Relaxed surfaces of Tl2WTiTa2O11 (C2/c)

Miller indices refer to the conventional cell with roughly a = 10.7 Å, b = 6.4 Å, c = 12.9 Å, beta = 106.0°. A slab's termination, or an adsorbate's site, needn't be the most stable one. Unless it was free, the lattice is the bulk crystal's, which may come from another functional.

A (10-1) slab (66 O, 12 Ta, 6 Ti, 12 Tl and 6 W atoms), relaxed in r2SCAN:
102
Lattice="6.4463 0 0 0 14.1491 0 0 0 30.4893" pbc="T T F"
Tl 1.407 6.128 7.385
Tl 1.816 13.202 7.385
O 3.096 4.44 7.918
O 0.127 11.515 7.918
O 0.75 1.126 8.803
O 2.473 8.2 8.803
Ta 3.884 3.72 9.347
Ta 5.785 10.795 9.347
O 5.719 4.12 9.389
O 3.951 11.195 9.389
O 3.264 1.919 9.647
O 6.405 8.994 9.647
O 0.94 6.351 9.93
O 2.283 13.426 9.93
W 1.567 1.191 10.323
W 1.656 8.265 10.323
O 3.299 4.694 10.794
Ti 0.394 4.862 10.761
O 6.37 11.769 10.794
Ti 2.829 11.937 10.761
O 1.081 2.865 10.911
O 2.142 9.94 10.911
O 0.182 0.301 11.356
O 3.041 7.376 11.356
O 5.53 5.482 11.866
O 4.139 12.556 11.866
Tl 4.875 2.138 12.063
Tl 4.794 9.212 12.063
O 2.655 0.794 12.198
O 0.568 7.868 12.198
O 1.523 5.263 12.386
O 1.7 12.337 12.386
Ta 3.495 5.823 12.453
Ta 6.174 12.897 12.453
Ta 0.376 6.516 13.516
Ta 2.847 13.59 13.516
O 3.837 4.249 13.629
O 4.776 6.945 13.575
O 5.833 11.324 13.629
O 4.893 14.019 13.575
Tl 1.585 2.803 13.74
Tl 1.638 9.878 13.74
O 2.415 6.72 14.045
O 0.808 13.794 14.045
O 6.333 4.793 14.472
O 3.337 11.868 14.472
O 5.453 2.205 14.629
O 4.216 9.279 14.629
O 2.995 0.378 15.245
Ti 5.83 0.378 15.245
W 4.835 3.916 15.245
O 0.228 7.453 15.245
Ti 3.839 7.453 15.245
W 4.835 10.99 15.245
O 4.216 5.626 15.86
O 5.453 12.701 15.86
O 3.337 3.038 16.017
O 6.333 10.112 16.017
O 0.808 1.111 16.444
O 2.415 8.186 16.444
Tl 1.638 5.028 16.749
Tl 1.585 12.102 16.749
O 4.893 0.887 16.914
O 5.833 3.582 16.861
O 4.776 7.961 16.914
O 3.837 10.656 16.861
Ta 2.847 1.315 16.974
Ta 0.376 8.39 16.974
Ta 6.174 2.009 18.036
Ta 3.495 9.083 18.036
O 1.7 2.568 18.103
O 1.523 9.643 18.103
O 0.568 7.037 18.291
O 2.655 14.112 18.291
Tl 4.794 5.693 18.426
Tl 4.875 12.768 18.426
O 4.139 2.349 18.623
O 5.53 9.424 18.623
O 0.182 0.455 19.133
O 3.041 7.53 19.133
O 2.142 4.966 19.579
O 1.081 12.04 19.579
Ti 2.829 2.969 19.729
O 6.37 3.137 19.695
Ti 0.394 10.043 19.729
O 3.299 10.211 19.695
W 1.656 6.64 20.166
W 1.567 13.715 20.166
O 2.283 1.48 20.559
O 0.94 8.554 20.559
O 6.405 5.912 20.842
O 3.264 12.987 20.842
O 3.951 3.711 21.1
Ta 5.785 4.111 21.143
O 5.719 10.785 21.1
Ta 3.884 11.186 21.143
O 2.473 6.705 21.686
O 0.75 13.78 21.686
O 0.127 3.391 22.571
O 3.096 10.466 22.571
Tl 1.816 1.703 23.104
Tl 1.407 8.778 23.104

A (001) slab (44 O, 8 Ta, 4 Ti, 8 Tl and 4 W atoms), relaxed in r2SCAN:
68
Lattice="6.4463 0 0 0 10.5568 0 0 0 27.1978" pbc="T T F"
O 1.579 4.364 6.279
Tl 0.682 9.445 6.938
Tl 3.825 1.201 7.132
W 1.541 4.489 7.983
O 5.863 0.591 8.488
O 2.604 5.855 8.522
O 2.727 9.9 8.467
O 6.261 4.571 8.564
O 6.169 7.988 8.556
O 2.285 2.999 8.66
O 1.528 1.04 10.182
O 4.949 6.3 10.219
Ti 5.825 8.071 10.191
Ta 5.989 0.63 10.282
Ta 2.671 9.918 10.265
O 3.957 1.195 10.502
O 3.827 4.091 10.533
O 2.634 7.892 10.52
O 4.676 9.522 10.513
Ti 2.687 2.481 10.63
O 6.101 2.65 10.57
Ta 5.822 4.479 10.579
Ta 2.99 6.062 10.571
O 0.678 9.451 10.572
O 1.269 5.137 10.73
O 0.012 0.753 12.442
O 2.184 2.411 12.358
O 3.365 6.033 12.44
O 5.722 4.857 12.476
O 5.61 7.532 12.484
O 2.504 10.293 12.458
Tl 4.776 2.601 13.448
Tl 1.657 7.942 13.436
W 1.47 0.815 13.544
W 4.976 6.304 13.654
Tl 1.67 4.518 13.75
Tl 4.789 9.734 13.762
O 0.725 2.262 14.721
O 3.942 7.382 14.74
O 0.836 10.144 14.714
O 3.082 1.086 14.758
O 4.262 4.708 14.84
O 6.434 6.366 14.756
O 5.177 1.982 16.468
Ta 3.456 1.056 16.626
Ta 0.624 2.64 16.619
O 0.345 4.469 16.628
Ti 3.759 4.638 16.567
O 5.768 8.225 16.626
O 2.619 3.028 16.665
O 2.49 5.924 16.696
O 1.77 8.154 16.685
O 3.812 9.784 16.678
Ta 0.457 6.489 16.916
Ta 3.776 7.758 16.933
O 1.497 0.819 16.979
O 4.918 6.079 17.016
Ti 0.621 9.605 17.007
O 4.162 4.12 18.537
O 0.185 2.548 18.634
O 0.277 9.688 18.642
O 3.842 1.264 18.676
O 0.583 6.528 18.71
O 3.719 7.776 18.731
W 4.905 2.63 19.215
Tl 2.621 5.918 20.065
Tl 5.764 8.231 20.26
O 4.867 2.755 20.919

A (100) slab (66 O, 12 Ta, 6 Ti, 12 Tl and 6 W atoms), relaxed in r2SCAN with the first 42 atoms held:
102
Lattice="6.4463 0 0 0 12.8026 0 0 0 30.1108" pbc="T T F"
Tl 1.579 5.423 11.714
Tl 4.868 11.825 11.714
Ti 0.611 1.733 12.52
O 3.499 1.733 12.52
O 2.947 8.134 12.52
Ti 5.835 8.134 12.52
Tl 4.868 4.444 13.326
Tl 1.579 10.846 13.326
O 0.994 3.465 13.415
O 5.452 9.866 13.415
O 5.677 1.376 13.88
O 0.769 7.777 13.88
O 1.619 0.896 14.04
O 4.827 7.297 14.04
O 2.573 5.625 14.177
O 3.874 12.027 14.177
Ta 3.628 1.181 14.417
Ta 2.818 7.582 14.417
O 3.127 3.026 14.955
O 3.319 9.428 14.955
W 1.612 4.2 15.055
W 4.835 10.601 15.055
O 0.096 5.374 15.156
O 6.351 11.775 15.156
Ta 0.405 0.818 15.694
Ta 6.041 7.219 15.694
O 0.65 2.775 15.934
O 5.796 9.176 15.934
O 4.842 1.102 16.071
O 1.604 7.504 16.071
O 2.454 0.623 16.231
O 3.992 7.024 16.231
O 2.229 4.935 16.695
O 4.217 11.336 16.695
Tl 4.802 3.956 16.784
Tl 1.645 10.357 16.784
O 0.276 0.266 17.591
Ti 3.835 0.266 17.591
Ti 2.612 6.667 17.591
O 6.171 6.667 17.591
Tl 1.645 2.977 18.397
Tl 4.802 9.378 18.397
O 6.058 3.254 7.083
Tl 4.89 12.109 7.548
O 2.379 3.08 7.573
Ti 4.32 3.457 7.632
Tl 1.841 6.632 7.732
O 5.316 9.691 7.884
O 4.202 5.175 8.161
O 2.349 11.788 8.163
Ta 0.851 2.838 8.639
O 0.79 1.007 8.861
O 4.757 2.446 9.01
O 1.662 8.85 9.022
O 5.898 7.235 9.059
Ta 6.186 9.216 9.364
O 0.021 4.658 9.466
W 5.016 5.78 9.848
O 0.185 11.15 9.754
W 1.778 12.208 9.753
O 3.343 6.983 9.953
O 3.306 0.568 10.085
O 1.982 2.936 10.303
Ta 3.818 2.335 10.749
Ta 2.749 8.696 10.665
O 4.736 9.103 10.747
O 2.624 10.743 10.675
O 4.099 4.391 10.769
O 0.769 8.651 11.341
O 5.721 2.308 11.394
O 1.081 0.284 11.486
O 5.502 6.497 11.539
O 4.167 1.903 18.572
O 2.142 8.116 18.625
O 3.949 6.092 18.716
O 2.454 12.551 18.77
O 5.57 4.009 19.342
Ta 5.851 6.065 19.361
O 0.599 10.46 19.436
O 4.933 12.099 19.363
Ta 0.475 12.506 19.445
O 1.241 5.464 19.807
O 6.363 7.832 20.026
O 6.326 1.417 20.158
W 4.653 2.62 20.262
W 1.445 8.995 20.358
O 3.038 10.053 20.357
O 3.202 3.742 20.645
Ta 3.484 11.987 20.746
O 3.771 1.165 21.052
O 4.913 5.954 21.1
O 1.561 12.353 21.089
O 2.433 7.393 21.25
Ta 2.372 5.562 21.471
O 5.468 3.225 21.95
O 0.874 9.415 21.948
O 4.353 11.511 22.227
Tl 1.382 1.768 22.379
Ti 5.349 4.943 22.479
O 0.844 5.32 22.538
Tl 4.779 9.094 22.562
O 3.612 5.146 23.027

A (011) slab (88 O, 16 Ta, 8 Ti, 16 Tl and 8 W atoms), relaxed in r2SCAN:
136
Lattice="10.5568 0 0 3.5595 13.8849 0 0 0 27.222" pbc="T T F"
O 6.313 8.621 7.229
O 6.643 5.37 7.838
Tl 9.673 9.381 7.819
O 3.234 1.239 7.858
O 9.778 5.885 7.925
O 5.94 1.204 8.02
O 4.603 3.538 8.455
O 2.349 5.708 8.539
O 13.392 12.277 8.686
Tl 0.961 1.489 8.81
O 5.878 12.446 8.841
W 4.529 1.649 8.935
Ti 8.135 5.783 8.878
Tl 2.659 8.506 8.861
W 6.228 8.781 8.919
O 10.493 11.515 8.874
Tl 8.058 2.032 8.99
Ta 5.131 5.256 9.037
O 7.584 10.259 8.971
O 4.894 10.006 9.108
Ta 11.205 5.591 9.207
O 5.004 7.248 9.215
O 7.779 7.509 9.276
Ti 4.324 11.909 9.679
Ta 7.403 11.918 9.938
Ta 11.879 11.956 9.936
O 8.049 13.72 9.867
O 9.308 4.854 10.118
O 6.635 5.022 10.221
O 11.154 7.122 10.252
O 3.034 2.376 10.406
O 11.582 4.137 10.443
O 5.801 2.305 10.585
O 2.863 10.841 10.64
O 11.843 13.723 10.625
O 4.356 4.759 10.815
O 3.983 13.471 10.808
O 9.936 2.016 11.187
O 6.371 9.055 11.213
O 5.947 11.737 11.164
Ti 2.745 3.773 11.496
O 11.145 11.044 11.559
O 8.302 11.148 11.558
Ta 5.999 3.735 11.783
Ta 9.918 3.85 11.8
O 12.747 8.626 11.882
O 7.96 3.731 12.011
Tl 7.952 7.083 12.017
Tl 6.125 0.013 12.122
W 9.739 0.302 12.114
O 2.276 5.923 12.095
Tl 2.746 0.425 12.235
Tl 4.498 7.32 12.199
O 10.09 8.573 12.194
W 11.51 7.156 12.264
O 10.256 5.758 12.471
Ta 6.354 10.311 12.58
Ta 13.05 10.4 12.585
Ti 9.73 10.281 12.743
O 4.413 10.434 12.651
O 4.148 3.28 12.757
O 1.261 3.392 12.767
O 13.075 12.443 12.793
O 8.368 0.996 13.134
O 5.987 5.319 13.162
O 0.435 0.792 13.371
O 6.255 2.528 13.407
O 8.001 9.528 13.463
O 9.674 3.278 13.759
O 11.421 10.278 13.815
O 6.684 12.014 13.851
O 11.688 7.487 14.06
O 9.308 11.81 14.088
O 4.601 0.363 14.429
Ti 7.945 2.525 14.479
O 5.858 9.414 14.455
O 2.971 9.526 14.465
O 2.706 2.372 14.571
Ta 4.625 2.406 14.637
Ta 0.765 2.494 14.642
O 7.42 7.048 14.751
O 7.586 4.233 15.028
Tl 2.621 5.486 15.023
W 6.165 5.65 14.958
Tl 4.373 12.381 14.987
O 4.843 6.883 15.127
W 7.937 12.504 15.108
Tl 11.551 12.793 15.1
Tl 9.723 5.722 15.205
O 9.716 9.075 15.211
O 4.929 4.18 15.34
Ta 7.758 8.956 15.422
Ta 11.677 9.071 15.439
O 9.374 1.657 15.664
O 6.531 1.762 15.663
Ti 4.374 9.033 15.726
O 11.305 3.751 16.009
O 7.74 10.79 16.035
O 1.172 1.069 16.058
O 2.763 8.047 16.407
O 6.695 13.219 16.414
O 4.256 1.964 16.582
O 11.875 10.501 16.637
O 9.392 12.968 16.597
O 6.094 8.669 16.779
O 4.085 10.43 16.816
O 6.522 5.684 16.97
O 11.04 7.784 17.001
O 8.368 7.952 17.104
Ta 5.797 0.85 17.286
Ta 10.272 0.888 17.284
O 13.187 12.97 17.355
Ti 2.795 0.897 17.543
O 9.897 5.297 17.947
O 2.115 5.557 18.007
Ta 6.471 7.215 18.015
O 2.225 2.8 18.114
Ta 1.988 7.55 18.185
Tl 9.617 10.774 18.232
O 7.183 1.291 18.348
O 10.092 2.547 18.251
W 11.447 4.025 18.303
Ti 9.541 7.023 18.344
W 13.146 11.157 18.287
O 1.241 0.36 18.381
Tl 4.46 4.3 18.361
Tl 6.158 11.317 18.412
O 4.283 0.529 18.536
O 4.77 7.098 18.683
O 2.516 9.268 18.767
O 11.736 11.602 19.202
O 7.897 6.921 19.297
Tl 8.003 3.425 19.403
O 11.033 7.436 19.384
O 3.885 11.566 19.364
O 11.363 4.185 19.993
